Relaxed crystal structures

Rb2TaCl6 (I4/mmm), relaxed in r2SCAN+rVV10:
{"group": "I4/mmm", "cell": {"a": 7.223, "c": 9.462}, "sites": [["Rb", "4d", 0, 0.5, 0.25], ["Ta", "2a", 0, 0, 0], ["Cl", "4e", 0, 0, 0.2505], ["Cl", "8h", 0.2382, 0.2382, 0]]}

Rb2TaBr6 (I4/mmm), relaxed in r2SCAN+rVV10:
{"group": "I4/mmm", "cell": {"a": 7.605, "c": 9.985}, "sites": [["Rb", "4d", 0, 0.5, 0.25], ["Ta", "2a", 0, 0, 0], ["Br", "4e", 0, 0, 0.2529], ["Br", "8h", 0.2407, 0.2407, 0]]}

RbIrTaO6 (Imm2), relaxed in r2SCAN+rVV10:
{"group": "Imm2", "cell": {"a": 7.165, "b": 7.33, "c": 10.313}, "sites": [["Rb", "2a", 0, 0, 0], ["Rb", "2b", 0, 0.5, 0.255], ["Ir", "4c", 0.2489, 0, 0.3649], ["Ta", "4d", 0, 0.2522, 0.6185], ["O", "2a", 0, 0, 0.2966], ["O", "2a", 0, 0, 0.6796], ["O", "2b", 0, 0.5, 0.5475], ["O", "2b", 0, 0.5, 0.9253], ["O", "8e", 0.191, 0.1843, 0.4852], ["O", "8e", 0.1987, 0.3145, 0.7384]]}

RbOsTaO6 (Imma), relaxed in r2SCAN+rVV10:
{"group": "Imma", "cell": {"a": 7.333, "b": 7.176, "c": 10.284}, "sites": [["Rb", "4e", 0, 0.25, 0.6264], ["Os", "4a", 0, 0, 0], ["Ta", "4c", 0.25, 0.25, 0.25], ["O", "4e", 0, 0.25, 0.9367], ["O", "4e", 0, 0.25, 0.3168], ["O", "16j", 0.1831, 0.0551, 0.1236]]}

Rb2OsTaO6 (Imma), relaxed in r2SCAN+rVV10:
{"group": "Imma", "cell": {"a": 7.485, "b": 7.44, "c": 10.603}, "sites": [["Rb", "4b", 0, 0, 0.5], ["Rb", "4d", 0.25, 0.25, 0.75], ["Os", "4a", 0, 0, 0], ["Ta", "4c", 0.25, 0.25, 0.25], ["O", "4e", 0, 0.25, 0.9437], ["O", "4e", 0, 0.25, 0.3129], ["O", "16j", 0.1833, 0.0617, 0.1258]]}

Rb2MnTaS4 (P4222), relaxed in r2SCAN+rVV10:
{"group": "P4_222", "cell": {"a": 5.691, "c": 13.396}, "sites": [["Rb", "4o", 0.2579, 0.2579, 0.75], ["Mn", "2a", 0, 0, 0], ["Ta", "2c", 0, 0.5, 0], ["S", "8p", 0.2278, 0.2602, 0.101]]}

RbMnTaS4 (Ama2), relaxed in r2SCAN+rVV10:
{"group": "Ama2", "cell": {"a": 11.744, "b": 10.41, "c": 6.518}, "sites": [["Rb", "4a", 0, 0, 0], ["Mn", "4b", 0.25, 0.1468, 0.3696], ["Ta", "4b", 0.25, 0.382, 0.0854], ["S", "4b", 0.25, 0.0822, 0.7258], ["S", "4b", 0.25, 0.4253, 0.7415], ["S", "8c", 0.0976, 0.2685, 0.2057]]}

RbCu2TaO5 (P4/mmm), relaxed in r2SCAN+rVV10:
{"group": "P4/mmm", "cell": {"a": 5.614, "c": 3.967}, "sites": [["Rb", "1d", 0.5, 0.5, 0.5], ["Cu", "2f", 0, 0.5, 0], ["Ta", "1a", 0, 0, 0], ["O", "1b", 0, 0, 0.5], ["O", "4j", 0.2491, 0.2491, 0]]}

RbTaReO6 (Cm), relaxed in r2SCAN+rVV10:
{"group": "Cm", "cell": {"a": 12.546, "b": 7.312, "c": 7.208, "beta": 124.17}, "sites": [["Rb", "2a", 0, 0, 0], ["Rb", "2a", 0.2553, 0, 0.7439], ["Ta", "4b", 0.3559, 0.2456, 0.3368], ["Re", "2a", 0.5955, 0, 0.313], ["Re", "2a", 0.6108, 0, 0.8318], ["O", "2a", 0.2817, 0, 0.2471], ["O", "2a", 0.5386, 0, 0.9995], ["O", "2a", 0.6452, 0, 0.6122], ["O", "2a", 0.9096, 0, 0.3695], ["O", "4b", 0.2174, 0.3166, 0.3737], ["O", "4b", 0.2218, 0.3167, 0.992], ["O", "4b", 0.4686, 0.1827, 0.2347], ["O", "4b", 0.4739, 0.1832, 0.6397]]}

Rb2RuTaO6 (Imm2), relaxed in r2SCAN+rVV10:
{"group": "Imm2", "cell": {"a": 7.434, "b": 7.48, "c": 10.558}, "sites": [["Rb", "4c", 0.2383, 0, 0], ["Rb", "4d", 0, 0.2604, 0.2516], ["Ru", "4c", 0.2512, 0, 0.4912], ["Ta", "4d", 0, 0.2482, 0.7397], ["O", "2a", 0, 0, 0.4367], ["O", "2a", 0, 0, 0.8061], ["O", "2b", 0, 0.5, 0.0541], ["O", "2b", 0, 0.5, 0.6798], ["O", "8e", 0.1859, 0.3178, 0.8698], ["O", "8e", 0.1894, 0.184, 0.6197]]}

Rb3TaMn2As4 (Cm), relaxed in r2SCAN+rVV10:
{"group": "Cm", "cell": {"a": 8.771, "b": 9.274, "c": 9.679, "beta": 132.46}, "sites": [["Rb", "4b", 0.2, 0.3044, 0.4], ["Rb", "2a", 0.3136, 0, 0.6253], ["Mn", "4b", 0.1421, 0.2414, -0.0116], ["Ta", "2a", -0.1133, 0, -0.0156], ["As", "2a", 0.2636, 0, 0.1836], ["As", "2a", 0.7831, 0, 0.1648], ["As", "4b", 0.7466, 0.2248, 0.7976]]}

Rb2OsTaO6 (Imma), relaxed in r2SCAN:
{"group": "Imma", "cell": {"a": 7.507, "b": 7.462, "c": 10.634}, "sites": [["Rb", "4b", 0, 0, 0.5], ["Rb", "4d", 0.25, 0.25, 0.75], ["Os", "4a", 0, 0, 0], ["Ta", "4c", 0.25, 0.25, 0.25], ["O", "4e", 0, 0.25, 0.944], ["O", "4e", 0, 0.25, 0.3125], ["O", "16j", 0.183, 0.0621, 0.1259]]}
